Relaxed surfaces of Sr2Bi2O5 (Pnma)

Miller indices refer to the conventional cell with roughly a = 14.3 Å, b = 6.2 Å, c = 7.7 Å. A slab's termination, or an adsorbate's site, needn't be the most stable one. Unless it was free, the lattice is the bulk crystal's, which may come from another functional.

A (100) slab (8 Bi, 20 O and 8 Sr atoms), relaxed in r2SCAN:
36
Lattice="6.1844 0 0 0 7.6712 0 0 0 29.5562" pbc="T T F"
O 1.546 6.64 7.897
Bi 1.546 0.972 8.376
Bi 1.546 4.687 8.554
O 0.061 0.998 9.799
O 3.031 0.998 9.799
O 0.054 4.782 9.957
O 3.038 4.782 9.957
Sr 4.638 6.731 10.3
Sr 4.638 2.87 10.409
Sr 1.546 0.972 11.9
Sr 1.546 4.808 12.127
O 3.162 6.793 12.446
O 6.115 6.793 12.446
O 3.157 2.823 12.501
O 6.119 2.823 12.501
Bi 4.638 2.938 13.912
Bi 4.638 6.669 13.859
O 4.638 0.961 14.678
O 1.546 4.796 14.879
Bi 1.546 6.774 15.644
Bi 1.546 2.834 15.698
O 0.069 2.958 17.11
O 3.023 2.958 17.11
O 0.065 6.659 17.055
O 3.027 6.659 17.055
Sr 4.638 0.973 17.429
Sr 4.638 4.807 17.656
Sr 1.546 6.706 19.148
Sr 1.546 2.896 19.256
O 3.146 0.946 19.599
O 6.131 0.946 19.599
O 3.154 4.833 19.757
O 6.123 4.833 19.757
Bi 4.638 0.851 21.002
Bi 4.638 4.808 21.18
O 4.638 2.804 21.659
